Relaxed surfaces of Nb2S (C2/m)

Miller indices refer to the conventional cell with roughly a = 13.7 Å, b = 3.4 Å, c = 9.1 Å, beta = 93.2°. A slab's termination, or an adsorbate's site, needn't be the most stable one. Unless it was free, the lattice is the bulk crystal's, which may come from another functional.

A (001) slab (16 Nb and 8 S atoms), relaxed in r2SCAN+D4:
24
Lattice="3.3601 0 0 -1.6801 6.8613 0 0 0 30.8485" pbc="T T F"
S 1.68 4.53 7.44
Nb 0 2.666 7.675
S 1.679 0.788 8.054
Nb -0.001 5.389 9.184
Nb 1.68 3.144 9.751
Nb -0.001 0.883 9.941
Nb 1.68 5.73 11.718
Nb 0 3.513 11.952
Nb 1.68 1.292 12.496
S 0 5.781 13.583
S 0 2.032 14.237
Nb 1.68 3.972 14.274
Nb 0 2.889 16.575
S 1.68 4.829 16.611
S 1.68 1.08 17.265
Nb 0 5.569 18.352
Nb 1.68 3.349 18.896
Nb 0 1.131 19.131
Nb 1.681 5.978 20.907
Nb 0.001 3.718 21.097
Nb 1.681 1.472 21.665
S 0.001 6.073 22.794
Nb 1.68 4.195 23.174
S 0 2.332 23.409
